Relaxed crystal structures

Sr2PH (Fm-3m), relaxed in r2SCAN+rVV10:
{"group": "Fm-3m", "cell": {"a": 7.158}, "sites": [["Sr", "8c", 0.25, 0.25, 0.25], ["P", "4a", 0, 0, 0], ["H", "4b", 0.5, 0.5, 0.5]]}

BaSrNH (R3m), relaxed in r2SCAN+rVV10:
{"group": "R3m", "cell": {"a": 3.863, "c": 19.839}, "sites": [["Sr", "3a", 0, 0, 0.269], ["Ba", "3a", 0, 0, 0.7472], ["N", "3a", 0, 0, 0.006], ["H", "3a", 0, 0, 0.521]]}

BaSrNH (P3m1), relaxed in r2SCAN+rVV10:
{"group": "P3m1", "cell": {"a": 3.789, "c": 6.729}, "sites": [["N", "1a", 0, 0, 0], ["Sr", "1b", "1/3", "2/3", 0.2091], ["Ba", "1c", "2/3", "1/3", 0.7734], ["H", "1a", 0, 0, 0.4701]]}

BaSrNH (R3m), relaxed in r2SCAN+rVV10:
{"group": "R3m", "cell": {"a": 3.818, "c": 20.081}, "sites": [["Sr", "3a", 0, 0, 0.4025], ["Ba", "3a", 0, 0, 0.5914], ["N", "3a", 0, 0, -0.0003], ["H", "3a", 0, 0, 0.8196]]}

BaSrNH (R3m), relaxed in r2SCAN:
{"group": "R3m", "cell": {"a": 3.822, "c": 20.704}, "sites": [["Ba", "3a", 0, 0, 0.4076], ["Sr", "3a", 0, 0, 0.5997], ["N", "3a", 0, 0, 0.002], ["H", "3a", 0, 0, 0.8478]]}

BaSrNH (P3m1), relaxed in r2SCAN+rVV10:
{"group": "P3m1", "cell": {"a": 3.839, "c": 13.323}, "sites": [["N", "1a", 0, 0, 0], ["Sr", "1b", "1/3", "2/3", 0.1046], ["H", "1c", "2/3", "1/3", 0.2267], ["Ba", "1a", 0, 0, 0.3863], ["N", "1b", "1/3", "2/3", 0.4979], ["Sr", "1c", "2/3", "1/3", 0.603], ["H", "1a", 0, 0, 0.7283], ["Ba", "1c", "2/3", "1/3", 0.8877]]}

BaSrNH (P21/m), relaxed in r2SCAN+rVV10:
{"group": "P2_1/m", "cell": {"a": 6.758, "b": 3.868, "c": 6.783, "beta": 108.46}, "sites": [["N", "2e", 0.2525, 0.25, 0.0073], ["Ba", "2e", 0.493, 0.75, 0.2335], ["Sr", "2e", 0.9814, 0.25, 0.2123], ["H", "2e", 0.1983, 0.75, 0.4817]]}

Ba2Sr4N3H3 (Cm), relaxed in r2SCAN+rVV10:
{"group": "Cm", "cell": {"a": 6.669, "b": 11.549, "c": 6.829, "beta": 109.03}, "sites": [["N", "2a", 0, 0, 0], ["N", "4b", 0.0036, 0.3355, -0.0088], ["Sr", "2a", 0.7392, 0, 0.2063], ["Ba", "4b", 0.7468, 0.3326, 0.2236], ["Sr", "2a", 0.2622, 0, 0.7814], ["Sr", "4b", 0.2667, 0.3348, 0.7816], ["H", "2a", 0.5365, 0, 0.5195], ["H", "4b", 0.4991, 0.3454, 0.5206]]}

Ba2Sr4N3H3 (C2/m), relaxed in r2SCAN+rVV10:
{"group": "C2/m", "cell": {"a": 6.688, "b": 11.572, "c": 6.838, "beta": 109.98}, "sites": [["N", "2a", 0, 0, 0], ["N", "4g", 0, 0.3299, 0], ["Ba", "4i", 0.7465, 0, 0.2319], ["Sr", "8j", 0.742, 0.3329, 0.2124], ["H", "2d", 0.5, 0, 0.5], ["H", "4h", 0.5, 0.309, 0.5]]}

BaSrNH (R-3m), relaxed in r2SCAN+rVV10:
{"group": "R-3m", "cell": {"a": 3.84, "c": 39.303}, "sites": [["H", "3a", 0, 0, 0], ["H", "3b", 0, 0, 0.5], ["Sr", "6c", 0, 0, 0.7113], ["N", "6c", 0, 0, 0.4118], ["Ba", "6c", 0, 0, 0.1181]]}

BaSrNH (R-3m), relaxed in r2SCAN+rVV10:
{"group": "R-3m", "cell": {"a": 3.822, "c": 40.122}, "sites": [["N", "3a", 0, 0, 0], ["N", "3b", 0, 0, 0.5], ["Sr", "6c", 0, 0, 0.7004], ["H", "6c", 0, 0, 0.4122], ["Ba", "6c", 0, 0, 0.7949]]}
